Relaxed point defects in KAgCuNbSe4 (Ama2)

Each is one defect in a periodic cell, named by the atoms that it adds and removes. Nearby atoms may have rearranged, and its site needn't be the most stable one. Unless it was free, the lattice is the bulk crystal's, which may come from another functional.

Ag in place of one Se atom (Ag7Cu6K6Nb6Se23, charge +1), loosely relaxed in r2SCAN+rVV10:
48
Lattice="-7.8446 0 5.6636 0 9.7152 -2.8318 -7.8446 0 -11.3272" pbc="T T T"
Se -7.571 7.712 -11.031
Nb -9.823 2.257 -9.955
Ag -7.64 0.181 -9.727
Ag -6.687 9.195 -8.963
Se -7.756 2.553 -8.646
K -9.704 6.085 -8.62
Se -13.563 9.481 -8.638
Se -5.124 5.46 -8.468
Se -11.692 2.256 -8.373
Cu -9.604 2.285 -7.111
Nb -13.658 7.53 -7.126
Ag -11.39 9.491 -7.079
Nb -5.688 7.318 -7.04
Se -11.551 7.147 -5.935
Se -9.297 0.278 -5.783
Se -7.762 7.274 -5.815
K -13.457 3.492 -5.714
K -5.963 3.586 -5.598
Se -9.603 4.175 -5.621
Se -3.878 7.682 -5.543
Ag -4.556 0.177 -4.418
Cu -13.297 7.168 -4.359
Nb -9.613 2.205 -4.242
Cu -5.911 7.527 -4.247
Ag -7.261 0.185 -3.54
Se -11.756 2.094 -3.075
K -2.195 6.175 -2.868
Se -5.981 9.52 -2.88
Se -4.197 2.219 -2.821
Se -5.946 5.568 -2.827
K -9.583 6.189 -2.789
Se -7.88 2.451 -2.539
Cu -2.169 2.178 -1.467
Cu -10.026 2.257 -1.439
Nb -5.985 7.515 -1.414
Ag -8.085 9.704 -1.278
Ag -3.922 9.692 -1.16
Se -10.147 0.231 -0.128
Se -2.239 4.157 -0.08
Se -1.916 0.228 -0.046
Se -10.264 4.192 -0.02
Se -7.983 7.431 0.006
Se -4.016 7.378 0.038
K -5.799 3.51 0.133
Nb -10.093 2.223 1.361
Cu -6.034 7.464 1.402
Se -8.081 2.329 2.744
Se -6.289 5.585 2.884

Ag in place of one Se atom (Ag7Cu6K6Nb6Se23, charge -1), loosely relaxed in r2SCAN+rVV10:
48
Lattice="-7.8446 0 5.6636 0 9.7152 -2.8318 -7.8446 0 -11.3272" pbc="T T T"
Ag -7.666 9.597 -12.34
Se -7.823 7.124 -11.551
Se -9.603 4.118 -11.2
Cu -5.971 7.288 -10.028
Nb -9.649 2.132 -9.841
Ag -6.339 9.665 -9.274
Se -13.431 5.402 -8.669
Se -13.655 9.349 -8.651
Se -11.671 2.211 -8.471
Se -5.914 5.385 -8.49
K -9.586 6.238 -8.489
Se -7.698 2.167 -8.312
Nb -5.967 7.585 -7.314
Nb -13.621 7.32 -7.229
Cu -9.745 2.184 -7.012
Ag -11.667 9.617 -6.887
Se -3.959 7.619 -5.884
Se -7.902 7.564 -5.818
K -5.817 3.651 -5.668
Se -9.894 4.185 -5.66
Se -9.529 0.262 -5.594
K -13.723 3.555 -5.638
Se -11.776 7.356 -5.624
Cu -5.897 7.561 -4.434
Ag -4.596 0.428 -4.197
Nb -9.822 2.272 -4.189
Ag -7.314 0.441 -3.898
Se -5.857 5.601 -3.008
Se -5.994 9.527 -3.019
Se -11.894 2.235 -2.879
K -2.229 6.281 -2.915
K -10.112 6.186 -2.83
Se -3.944 2.415 -2.617
Se -7.971 2.588 -2.635
Nb -5.926 7.51 -1.566
Cu -1.855 2.236 -1.367
Cu -10.023 2.334 -1.362
Ag -8.059 9.643 -1.318
Se -3.914 7.416 -0.158
Se -1.789 0.204 -0.059
Se -7.868 7.334 -0.078
Se -10.189 0.334 -0.029
K -5.949 3.46 -0.018
Se -10.061 4.261 0.082
Cu -5.849 7.369 1.267
Ag -3.94 0.023 1.464
Nb -9.94 2.285 1.471
Se -7.84 2.257 2.749

Ag in place of one Nb atom (Ag7Cu6K6Nb5Se24, charge -4), relaxed in r2SCAN+rVV10:
48
Lattice="-7.8446 0 5.6636 0 9.7152 -2.8318 -7.8446 0 -11.3272" pbc="T T T"
Se -7.9 7.558 -11.233
Nb -9.891 2.339 -9.979
Ag -7.919 0.088 -9.699
Cu -5.883 7.686 -9.724
Se -5.821 5.399 -8.844
Se -7.89 2.463 -8.61
Se -13.798 9.472 -8.645
Se -11.831 2.378 -8.472
K -8.982 6.265 -8.245
Cu -9.8 2.25 -7.121
Nb -13.853 7.517 -7.089
Ag -11.683 9.613 -7.037
Ag -5.72 7.061 -6.935
Ag -7.391 9.362 -6.887
Ag -4.303 9.557 -6.948
Se -5.908 0.265 -6.124
K -5.948 3.654 -5.853
Se -9.631 0.205 -5.813
K -13.341 3.531 -5.687
Se -11.868 7.381 -5.72
Se -9.771 4.158 -5.631
Se -3.567 7.593 -5.42
Se -8.005 7.394 -5.322
Nb -9.697 2.14 -4.297
Cu -5.766 7.422 -4.325
Se -11.691 2.185 -2.899
Se -4.002 2.274 -2.898
K -2.076 6.27 -2.878
Se -5.88 9.405 -2.929
Se -7.746 2.144 -2.849
Se -5.607 5.484 -2.814
K -10.374 6.405 -2.803
Cu -9.724 2.163 -1.467
Cu -2.062 2.334 -1.48
Nb -5.817 7.436 -1.442
Ag -7.901 9.614 -1.235
Se -9.892 0.195 -0.094
Se -2.062 0.339 -0.111
Se -2.096 4.287 -0.061
Se -7.857 7.255 -0.096
K -6.249 3.545 -0.033
Se -9.799 4.126 -0.046
Se -3.905 7.45 0.115
Nb -9.872 2.161 1.365
Cu -5.97 7.418 1.393
Ag -3.993 0.047 1.726
Se -7.886 2.215 2.835
Se -6.201 5.519 2.866

Ag in place of one Nb atom (Ag7Cu6K6Nb5Se24, charge -3, atomic moments summing to 0.8 μB), relaxed in r2SCAN+rVV10:
48
Lattice="-7.8446 0 5.6636 0 9.7152 -2.8318 -7.8446 0 -11.3272" pbc="T T T"
Se -7.898 7.575 -11.218
Nb -9.891 2.338 -9.985
Ag -7.903 0.096 -9.702
Cu -5.883 7.699 -9.714
Se -5.829 5.443 -8.832
Se -7.887 2.469 -8.615
Se -13.783 9.46 -8.631
Se -11.827 2.376 -8.474
Se -14.039 5.523 -8.427
K -9.05 6.248 -8.29
Cu -9.797 2.262 -7.128
Nb -13.837 7.519 -7.064
Ag -11.672 9.621 -7.031
Ag -4.29 9.561 -6.953
Ag -5.754 7.097 -6.936
Ag -7.404 9.445 -6.884
Se -5.888 0.262 -6.134
Se -9.636 0.215 -5.824
K -5.943 3.651 -5.841
K -13.355 3.507 -5.672
Se -11.836 7.391 -5.706
Se -9.76 4.167 -5.634
Se -7.976 7.418 -5.368
Se -3.6 7.571 -5.44
Nb -9.684 2.148 -4.303
Cu -5.772 7.456 -4.324
Se -11.677 2.199 -2.906
Se -4.019 2.262 -2.903
K -2.063 6.26 -2.878
Se -5.883 9.423 -2.91
Se -7.735 2.161 -2.843
Se -5.633 5.491 -2.83
K -10.341 6.341 -2.804
Cu -9.723 2.146 -1.466
Cu -2.074 2.323 -1.486
Nb -5.822 7.434 -1.438
Ag -7.926 9.588 -1.232
Se -9.894 0.162 -0.115
Se -2.052 0.332 -0.109
Se -2.107 4.281 -0.073
Se -7.853 7.241 -0.081
K -6.21 3.545 -0.006
Se -9.821 4.103 -0.047
Se -3.912 7.439 0.115
Nb -9.889 2.134 1.355
Cu -5.969 7.408 1.41
Ag -3.968 0.034 1.732
Se -7.908 2.197 2.823

Cu in place of one Se atom (Ag6Cu7K6Nb6Se23, charge +1), loosely relaxed in r2SCAN+rVV10:
48
Lattice="-7.8446 0 5.6636 0 9.7152 -2.8318 -7.8446 0 -11.3272" pbc="T T T"
Ag -7.85 9.66 -12.806
Se -7.893 7.458 -11.411
Nb -9.85 2.122 -10
Cu -6.023 7.677 -9.897
Se -13.609 9.352 -8.71
Se -7.811 2.2 -8.64
Se -6.201 5.718 -8.487
K -9.84 6.3 -8.513
Se -6.071 9.677 -8.471
Se -11.742 2.102 -8.447
Se -13.582 5.426 -8.382
Cu -9.693 2.263 -7.155
Nb -13.685 7.467 -7.088
Nb -6.075 7.664 -7.061
K -5.963 3.477 -5.912
Se -9.616 0.35 -5.671
Se -9.555 4.268 -5.712
K -14.003 3.541 -5.61
Se -4.088 7.445 -5.633
Se -8.042 7.772 -5.635
Se -11.812 7.527 -5.522
Nb -9.83 2.336 -4.33
Cu -6.128 7.275 -4.266
Ag -11.712 0.023 -4.059
Ag -3.993 0.116 -4.017
Ag -7.736 0.684 -3.342
Se -3.77 2.603 -3.155
Se -6.335 5.231 -2.914
Se -5.942 9.219 -2.863
Se -11.7 2.346 -2.808
K -1.746 6.072 -2.843
K -10.15 6.317 -2.797
Cu -7.904 3.405 -2.708
Cu -9.472 1.888 -1.649
Cu -1.97 2.272 -1.558
Nb -6.018 7.215 -1.45
Ag -3.901 9.471 -1.162
Ag -7.893 9.518 -1.085
Se -9.059 3.929 -0.405
Se -2.072 0.206 -0.25
Se -9.801 0.114 -0.111
Se -3.963 7.046 -0.144
Se -2.012 4.122 -0.019
Se -7.879 7.233 0.11
K -5.576 3.451 0.176
Nb -9.579 2.184 1.219
Cu -5.815 7.266 1.396
Se -7.748 2.155 2.828

Cu in place of one Se atom (Ag6Cu7K6Nb6Se23, charge -1), loosely relaxed in r2SCAN+rVV10:
48
Lattice="-7.8446 0 5.6636 0 9.7152 -2.8318 -7.8446 0 -11.3272" pbc="T T T"
Ag -7.733 9.65 -12.581
Se -7.799 7.296 -11.465
Cu -5.931 7.319 -9.971
Nb -9.713 2.185 -9.899
Cu -6.163 9.389 -8.897
Se -13.594 9.381 -8.674
Se -13.524 5.434 -8.608
Se -7.718 2.199 -8.468
Se -5.857 5.346 -8.473
K -9.524 6.24 -8.492
Se -11.676 2.228 -8.439
Nb -13.628 7.382 -7.195
Nb -5.93 7.509 -7.245
Cu -9.677 2.184 -7.056
Ag -11.555 9.58 -6.959
Se -7.89 7.511 -5.778
Se -3.925 7.582 -5.806
K -13.736 3.566 -5.65
Se -9.77 4.18 -5.683
Se -9.407 0.257 -5.646
K -5.882 3.585 -5.646
Se -11.76 7.371 -5.614
Cu -5.892 7.549 -4.388
Nb -9.747 2.259 -4.225
Ag -4.554 0.372 -4.094
Ag -7.283 0.41 -3.861
Se -11.849 2.209 -2.972
Se -5.878 5.589 -2.963
Se -6.012 9.519 -2.989
K -2.21 6.284 -2.918
K -10.106 6.183 -2.84
Se -3.968 2.45 -2.65
Se -7.947 2.553 -2.604
Nb -5.941 7.507 -1.533
Cu -10.038 2.305 -1.398
Cu -1.886 2.312 -1.406
Ag -8.087 9.643 -1.303
Se -1.897 0.258 -0.139
Se -3.917 7.414 -0.14
Se -10.208 0.318 -0.035
K -5.886 3.488 0.015
Se -10.111 4.249 0.031
Se -7.88 7.345 -0.042
Se -1.852 4.193 0.087
Cu -5.851 7.379 1.293
Nb -9.967 2.292 1.436
Ag -3.961 0.031 1.507
Se -7.87 2.29 2.717

Cu in place of one Se atom (Ag6Cu7K6Nb6Se23, charge -3), loosely relaxed in r2SCAN+rVV10:
48
Lattice="-7.8446 0 5.6636 0 9.7152 -2.8318 -7.8446 0 -11.3272" pbc="T T T"
Se -7.9 7.453 -11.41
Cu -5.962 7.505 -9.958
Nb -9.86 2.187 -9.924
Ag -7.799 0.032 -9.818
Se -13.634 9.406 -8.691
Se -5.877 9.55 -8.612
Se -11.817 2.15 -8.453
Se -7.868 2.283 -8.516
Se -13.688 5.458 -8.48
Se -6.269 5.583 -8.509
K -9.732 6.435 -8.421
Nb -5.991 7.589 -7.156
Cu -9.823 2.182 -7.064
Nb -13.715 7.477 -7.138
Ag -3.805 9.651 -6.933
K -5.745 3.416 -5.825
Se -9.884 4.246 -5.77
Se -3.992 7.286 -5.739
Se -7.911 7.869 -5.702
Se -9.601 0.277 -5.621
K -13.354 3.538 -5.581
Se -11.79 7.438 -5.63
Cu -5.988 7.289 -4.33
Nb -9.709 2.356 -4.19
Ag -11.708 0.072 -4.022
Ag -7.396 0.798 -3.598
Cu -7.705 3.335 -3.029
Se -5.896 9.324 -2.968
Se -3.956 2.297 -2.887
Se -6.375 5.312 -2.918
K -9.806 6.143 -2.865
K -1.892 6.199 -2.859
Se -11.848 2.394 -2.835
Cu -9.501 2.398 -1.547
Nb -6.009 7.35 -1.503
Cu -1.999 2.285 -1.431
Ag -3.932 9.565 -1.173
Ag -7.878 9.645 -1.079
Se -2.008 0.235 -0.15
Se -9.666 0.379 -0.241
Se -3.973 7.162 -0.121
Se -9.627 4.217 -0.009
K -5.993 3.418 0.062
Se -2.073 4.185 0.056
Se -7.953 7.297 0.067
Cu -5.903 7.359 1.348
Nb -9.755 2.251 1.393
Se -7.797 2.291 2.902

Cu in place of one Se atom (Ag6Cu7K6Nb6Se23, charge -2, atomic moments summing to 0.8 μB), loosely relaxed in r2SCAN+rVV10:
48
Lattice="-7.8446 0 5.6636 0 9.7152 -2.8318 -7.8446 0 -11.3272" pbc="T T T"
Se -7.894 7.451 -11.38
Cu -5.944 7.485 -9.952
Nb -9.898 2.143 -9.921
Ag -7.816 0.011 -9.821
Se -13.635 9.398 -8.659
Se -5.79 9.537 -8.651
Se -7.886 2.275 -8.546
Se -13.757 5.453 -8.47
Se -6.251 5.604 -8.478
Se -11.827 2.082 -8.414
K -9.746 6.419 -8.437
Cu -9.804 2.145 -7.064
Nb -13.726 7.46 -7.123
Nb -5.972 7.611 -7.14
Ag -3.725 9.621 -6.963
K -5.697 3.463 -5.858
Se -9.805 4.208 -5.746
Se -4.003 7.306 -5.701
Se -7.911 7.932 -5.727
Se -9.603 0.254 -5.592
K -13.404 3.515 -5.586
Se -11.785 7.394 -5.642
Cu -6.056 7.319 -4.316
Nb -9.725 2.334 -4.189
Ag -11.712 0.049 -3.997
Ag -7.317 0.85 -3.814
Cu -7.701 3.321 -3.04
Se -3.971 2.287 -2.944
Se -11.86 2.399 -2.852
Se -6.341 5.293 -2.917
K -9.84 6.163 -2.85
Se -5.893 9.305 -2.938
K -1.799 6.163 -2.765
Cu -9.545 2.584 -1.552
Nb -6.04 7.312 -1.47
Cu -2.068 2.245 -1.444
Ag -3.912 9.489 -1.15
Ag -7.919 9.684 -1.166
Se -9.655 0.496 -0.316
Se -2.027 0.201 -0.15
Se -3.987 7.108 -0.083
Se -9.617 4.316 0.044
K -5.859 3.376 0.086
Se -2.182 4.131 0.057
Se -7.955 7.406 0.09
Nb -9.757 2.309 1.373
Cu -5.898 7.365 1.374
Se -7.848 2.288 2.925

Cu in place of one Nb atom (Ag6Cu7K6Nb5Se24, charge -4), loosely relaxed in r2SCAN+rVV10:
48
Lattice="-7.8446 0 5.6636 0 9.7152 -2.8318 -7.8446 0 -11.3272" pbc="T T T"
Se -7.883 7.583 -11.202
Nb -9.921 2.348 -9.995
Ag -7.923 0.113 -9.686
Cu -5.878 7.796 -9.599
Se -7.904 2.522 -8.65
Se -5.778 5.584 -8.64
Se -13.805 9.489 -8.638
Se -11.842 2.381 -8.46
Se -14.043 5.534 -8.434
K -8.991 6.244 -8.292
Cu -9.791 2.27 -7.137
Nb -13.851 7.544 -7.072
Ag -4.34 9.456 -7.057
Ag -11.676 9.629 -7.055
Ag -7.279 9.255 -7.013
Cu -5.726 7.037 -6.774
Se -5.904 0.414 -6.193
Se -9.62 0.221 -5.824
K -6.021 3.778 -5.793
Se -11.882 7.422 -5.68
K -13.272 3.75 -5.562
Se -9.771 4.177 -5.637
Se -3.657 7.477 -5.552
Se -7.888 7.314 -5.452
Nb -9.7 2.151 -4.307
Cu -5.749 7.328 -4.286
Se -5.873 9.357 -2.95
Se -7.747 2.089 -2.871
Se -11.691 2.205 -2.903
Se -4.015 2.181 -2.92
K -2.105 6.301 -2.934
Se -5.573 5.431 -2.76
K -10.348 6.354 -2.807
Cu -9.714 2.14 -1.476
Cu -2.086 2.306 -1.493
Nb -5.813 7.415 -1.428
Ag -7.899 9.59 -1.264
Se -9.89 0.154 -0.125
Se -2.069 0.326 -0.103
Se -2.166 4.279 -0.102
Se -7.857 7.249 -0.086
K -6.265 3.495 -0.016
Se -9.791 4.091 -0.041
Se -3.908 7.463 0.131
Nb -9.883 2.114 1.352
Cu -5.975 7.43 1.411
Ag -4.008 0.052 1.729
Se -7.901 2.181 2.826

Cu in place of one Nb atom (Ag6Cu7K6Nb5Se24, charge -3, atomic moments summing to 0.8 μB), relaxed in r2SCAN+rVV10:
48
Lattice="-7.8446 0 5.6636 0 9.7152 -2.8318 -7.8446 0 -11.3272" pbc="T T T"
Se -7.904 7.576 -11.254
Nb -9.922 2.335 -9.995
Ag -7.891 0.122 -9.716
Cu -5.867 7.776 -9.74
Se -7.893 2.514 -8.664
Se -5.83 5.672 -8.58
Se -13.778 9.462 -8.646
Se -11.827 2.36 -8.442
Se -14.028 5.509 -8.43
K -9.094 6.269 -8.364
Cu -9.77 2.262 -7.14
Nb -13.839 7.521 -7.083
Ag -11.664 9.623 -7.057
Ag -7.354 9.448 -6.95
Ag -4.351 9.521 -7.012
Cu -5.814 7.094 -6.718
Se -5.894 0.348 -6.199
Se -9.614 0.209 -5.834
K -5.936 3.683 -5.806
Se -11.844 7.391 -5.715
Se -9.715 4.158 -5.635
Se -3.725 7.448 -5.586
K -13.276 3.753 -5.513
Se -7.873 7.341 -5.529
Nb -9.657 2.135 -4.307
Cu -5.776 7.433 -4.261
Se -11.659 2.2 -2.915
Se -4.017 2.212 -2.927
K -2.085 6.273 -2.942
Se -5.88 9.401 -2.899
Se -7.719 2.12 -2.837
Se -5.639 5.466 -2.791
K -10.361 6.326 -2.81
Cu -9.707 2.123 -1.469
Cu -2.095 2.294 -1.489
Nb -5.828 7.418 -1.417
Ag -7.936 9.568 -1.229
Se -9.902 0.143 -0.113
Se -2.064 0.315 -0.103
Se -2.199 4.266 -0.096
Se -7.866 7.233 -0.069
K -6.169 3.496 0.016
Se -9.779 4.08 -0.049
Se -3.915 7.421 0.125
Nb -9.875 2.112 1.354
Cu -5.976 7.398 1.414
Ag -3.96 0.017 1.762
Se -7.91 2.174 2.84

Nb in place of one Se atom (Ag6Cu6K6Nb7Se23, charge +1), relaxed in r2SCAN+rVV10:
48
Lattice="-7.8446 0 5.6636 0 9.7152 -2.8318 -7.8446 0 -11.3272" pbc="T T T"
Se -7.411 7.935 -10.586
Nb -5.267 9.319 -10.147
Nb -9.877 2.339 -9.891
Ag -7.636 0.314 -9.438
Se -13.817 9.479 -8.652
Se -11.877 2.393 -8.482
K -9.989 6.108 -8.471
Se -7.917 2.664 -8.421
Se -5.268 5.176 -8.235
Se -13.994 5.589 -8.148
Nb -5.677 7.422 -7.252
Ag -11.591 9.564 -7.342
Cu -9.921 2.436 -7.066
Nb -13.744 7.691 -6.938
Se -7.748 7.429 -6.007
Se -9.571 0.336 -5.927
Se -3.904 7.751 -5.684
K -13.728 3.377 -5.597
Se -11.556 7.567 -5.638
K -6.057 3.651 -5.484
Se -10.034 4.185 -5.431
Ag -7.252 0.174 -4.649
Ag -4.553 0.326 -4.525
Cu -5.94 7.546 -4.349
Nb -9.798 2.121 -4.218
Cu -13.223 6.771 -4.175
Se -5.878 5.575 -2.89
K -2.273 6.19 -2.922
Se -6.009 9.467 -2.866
Se -11.863 1.847 -2.771
Se -7.831 2.17 -2.829
Se -4.026 2.26 -2.797
K -9.691 6.204 -2.699
Cu -9.817 2.121 -1.414
Cu -2.015 2.165 -1.388
Nb -5.935 7.462 -1.408
Ag -8.081 9.518 -1.185
Se -10.059 0.123 -0.113
Se -2.066 4.203 -0.077
Se -9.9 4.077 -0.023
Se -1.868 0.255 0.123
K -6.087 3.643 0.146
Se -7.897 7.239 0.054
Se -3.981 7.397 0.077
Nb -9.939 2.133 1.405
Cu -5.978 7.331 1.516
Ag -3.986 0.022 1.702
Se -7.946 2.139 2.816

Nb in place of one Se atom (Ag6Cu6K6Nb7Se23, charge +3, atomic moments summing to 1.7 μB), loosely relaxed in r2SCAN+rVV10:
48
Lattice="-7.8446 0 5.6636 0 9.7152 -2.8318 -7.8446 0 -11.3272" pbc="T T T"
Ag -7.753 9.613 -12.863
Se -9.435 4.119 -11.277
Se -7.759 7.588 -11.143
Nb -9.633 2.157 -9.936
Cu -5.66 7.53 -9.841
Nb -7.343 9.655 -9.614
Se -13.432 9.374 -8.585
Se -11.557 2.351 -8.472
Se -5.812 5.499 -8.547
K -10.02 6.043 -8.526
Se -7.533 2.023 -8.376
Se -13.823 5.504 -8.399
Cu -9.593 2.117 -7.096
Nb -5.986 7.44 -7.133
Nb -13.597 7.455 -7.058
Ag -11.654 9.652 -6.49
K -13.641 3.366 -5.75
Se -4.048 7.738 -5.785
Se -9.655 0.104 -5.744
Se -9.573 4.11 -5.719
Se -7.952 7.497 -5.741
K -5.714 3.774 -5.569
Se -11.641 7.237 -5.601
Ag -4.638 0.237 -4.759
Nb -9.642 2.223 -4.266
Cu -5.987 7.603 -4.304
Ag -7.271 0.25 -3.885
Se -11.717 2.397 -3.008
Se -5.963 5.627 -2.895
K -2.306 6.176 -2.912
Se -5.99 9.547 -2.873
Se -4.046 2.223 -2.818
Se -7.819 2.455 -2.699
K -9.726 6.293 -2.717
Cu -9.885 2.315 -1.454
Cu -1.97 2.278 -1.468
Nb -5.941 7.526 -1.428
Ag -8.093 9.619 -1.264
Se -10.087 0.267 -0.177
Se -1.978 0.256 -0.161
K -6.077 3.629 0.032
Se -10.02 4.223 -0.013
Se -3.905 7.383 -0.041
Se -7.867 7.388 0.085
Nb -9.974 2.228 1.358
Cu -5.845 7.379 1.419
Ag -3.943 0.036 1.623
Se -7.932 2.27 2.704

Nb in place of one Se atom (Ag6Cu6K6Nb7Se23, charge -1, atomic moments summing to 1.5 μB), loosely relaxed in r2SCAN+rVV10:
48
Lattice="-7.8446 0 5.6636 0 9.7152 -2.8318 -7.8446 0 -11.3272" pbc="T T T"
Se -7.343 8.019 -10.592
Nb -9.849 2.329 -9.942
Cu -5.571 6.525 -9.925
Ag -7.849 0.088 -9.702
Nb -5.083 9.061 -9.453
Se -13.7 9.488 -8.6
Se -11.828 2.44 -8.492
Se -7.864 2.433 -8.524
K -9.687 6.275 -8.43
Se -5.297 5.056 -8.223
Se -14.111 5.603 -8.227
Nb -5.571 7.393 -7.299
Cu -9.823 2.337 -7.113
Ag -11.539 9.566 -7.098
Nb -13.705 7.624 -6.947
Se -7.712 7.467 -6.016
Se -9.562 0.272 -5.883
K -13.606 3.332 -5.618
Se -9.776 4.187 -5.579
Se -3.799 7.704 -5.618
K -6.236 3.615 -5.534
Se -11.588 7.468 -5.539
Ag -7.226 0.141 -4.611
Cu -5.918 7.551 -4.37
Nb -9.697 2.143 -4.273
Ag -4.615 0.408 -3.944
K -2.395 6.167 -2.962
Se -11.724 2.08 -2.911
Se -5.982 5.596 -2.886
Se -6.12 9.484 -2.909
Se -7.768 2.127 -2.792
K -9.801 6.191 -2.808
Se -3.996 2.583 -2.73
Cu -9.791 2.133 -1.446
Cu -1.978 2.314 -1.431
Nb -6.003 7.5 -1.43
Ag -8.262 9.469 -1.278
Se -10.303 0.182 -0.126
Se -9.807 4.111 -0.065
Se -2.041 0.304 -0.048
Se -1.874 4.278 -0.032
Se -4.016 7.447 0.013
K -6.242 3.656 0.118
Se -7.935 7.275 0.062
Nb -10 2.191 1.382
Cu -5.986 7.403 1.489
Ag -4.096 0.102 1.647
Se -7.957 2.083 2.733

Nb in place of one Se atom (Ag6Cu6K6Nb7Se23, charge -3), loosely relaxed in r2SCAN+rVV10:
48
Lattice="-7.8446 0 5.6636 0 9.7152 -2.8318 -7.8446 0 -11.3272" pbc="T T T"
Se -7.758 7.677 -10.956
Cu -5.911 6.403 -10.012
Nb -9.793 2.247 -9.9
Ag -7.803 0.01 -9.797
Nb -5.954 8.91 -9.467
Se -13.616 9.433 -8.639
Se -7.816 2.264 -8.472
Se -11.765 2.317 -8.442
K -9.554 6.255 -8.38
Se -5.716 4.976 -8.278
Se -13.692 5.504 -8.323
Nb -5.875 7.391 -7.431
Cu -9.77 2.29 -7.056
Nb -13.666 7.546 -6.971
Ag -11.503 9.577 -7.023
Se -7.871 7.6 -5.861
Se -9.435 0.28 -5.76
Se -3.871 7.658 -5.837
K -13.613 3.272 -5.658
Se -9.756 4.218 -5.606
K -5.955 3.526 -5.489
Se -11.865 7.764 -5.151
Cu -5.884 7.515 -4.456
Ag -4.513 0.35 -4.354
Ag -7.211 0.352 -4.28
Nb -9.664 2.219 -4.221
K -2.37 6.442 -3.078
Se -6.003 9.469 -2.973
Se -11.698 2.153 -2.878
Se -5.888 5.594 -2.944
K -10.024 6.224 -2.792
Se -7.773 2.375 -2.674
Se -3.966 2.412 -2.733
Nb -5.933 7.486 -1.482
Cu -9.809 2.273 -1.385
Cu -1.95 2.337 -1.401
Ag -8.035 9.598 -1.223
Se -1.996 0.279 -0.102
Se -10.068 0.298 -0.046
Se -9.854 4.22 0.048
Se -7.857 7.302 0.035
Se -3.937 7.394 -0.041
K -6.135 3.712 0.129
Se -1.88 4.241 0.054
Cu -5.877 7.338 1.437
Nb -9.886 2.252 1.454
Ag -4.018 0.041 1.62
Se -7.84 2.207 2.834

Nb in place of one Se atom (Ag6Cu6K6Nb7Se23, charge +2, atomic moments summing to 0.8 μB), loosely relaxed in r2SCAN+rVV10:
48
Lattice="-7.8446 0 5.6636 0 9.7152 -2.8318 -7.8446 0 -11.3272" pbc="T T T"
Se -7.284 8.039 -10.542
Nb -9.868 2.323 -9.909
Ag -7.571 0.362 -9.45
Se -13.746 9.502 -8.646
Se -11.833 2.384 -8.451
Se -7.88 2.727 -8.483
K -10.131 6.038 -8.539
Se -5.125 5.222 -8.248
Se -13.969 5.633 -8.142
Ag -11.501 9.548 -7.326
Nb -5.669 7.381 -7.184
Cu -9.834 2.456 -7.078
Nb -13.674 7.721 -6.949
Se -7.752 7.391 -5.98
Se -9.488 0.363 -5.92
K -13.767 3.358 -5.673
Se -11.487 7.545 -5.642
Se -3.914 7.741 -5.616
K -6.098 3.664 -5.498
Se -9.926 4.219 -5.462
Ag -4.605 0.277 -4.492
Nb -12.924 9.417 -4.499
Ag -7.321 0.159 -4.373
Cu -5.957 7.541 -4.318
Nb -9.754 2.163 -4.236
Cu -13.218 6.769 -4.213
Se -11.894 1.908 -2.872
Se -5.904 5.57 -2.869
K -2.337 6.183 -2.928
Se -6.036 9.474 -2.853
Se -4.109 2.206 -2.799
Se -7.873 2.207 -2.726
K -9.574 6.163 -2.703
Cu -9.929 2.111 -1.43
Cu -2.073 2.085 -1.42
Nb -5.963 7.469 -1.396
Ag -8.128 9.507 -1.206
Se -10.166 0.089 -0.162
Se -2.135 4.145 -0.136
Se -10.046 4.064 -0.032
Se -1.843 0.218 0.142
K -6.046 3.565 0.129
Se -7.924 7.251 0.075
Se -4.003 7.407 0.077
Nb -10.034 2.113 1.376
Cu -5.99 7.367 1.506
Ag -3.99 0.028 1.705
Se -8.027 2.126 2.76

Nb in place of one Se atom (Ag6Cu6K6Nb7Se23, charge -2, atomic moments summing to 0.8 μB), loosely relaxed in r2SCAN+rVV10:
48
Lattice="-7.8446 0 5.6636 0 9.7152 -2.8318 -7.8446 0 -11.3272" pbc="T T T"
Se -7.986 7.681 -11.295
Ag -7.71 0.154 -10.029
Nb -9.823 2.249 -9.955
Cu -6.609 6.406 -9.891
Nb -6.576 8.94 -9.331
Se -7.775 2.362 -8.642
Se -13.403 9.466 -8.591
Se -11.697 2.194 -8.378
Se -5.595 5.031 -8.397
K -9.803 6.243 -8.389
Se -13.376 5.595 -8.209
Nb -6.028 7.35 -7.374
Cu -9.623 2.185 -7.097
Nb -13.641 7.631 -6.896
Ag -11.255 9.435 -6.912
Se -3.955 7.624 -5.871
Se -9.201 0.173 -5.816
Se -7.94 7.498 -5.753
K -13.429 3.319 -5.658
Se -9.576 4.141 -5.667
K -5.867 3.567 -5.535
Se -12.202 7.98 -4.879
Ag -4.497 0.195 -4.586
Cu -5.89 7.52 -4.398
Nb -9.49 2.16 -4.263
Ag -7.101 0.308 -3.874
K -2.391 6.408 -3.08
Se -11.584 2.127 -3.033
Se -5.888 5.582 -2.881
K -9.995 6.239 -2.855
Se -5.996 9.463 -2.906
Se -4.03 2.288 -2.85
Se -7.724 2.459 -2.594
Cu -2.069 2.358 -1.46
Cu -9.814 2.267 -1.431
Nb -5.93 7.479 -1.426
Ag -3.936 9.693 -1.249
Ag -7.974 9.672 -1.103
Se -1.997 0.297 -0.185
Se -9.935 0.281 -0.063
Se -9.99 4.221 -0.019
Se -2.15 4.245 0.019
Se -3.904 7.382 -0.04
Se -7.821 7.34 0.133
K -5.873 3.691 0.208
Nb -9.909 2.264 1.399
Cu -5.779 7.394 1.485
Se -7.895 2.358 2.827
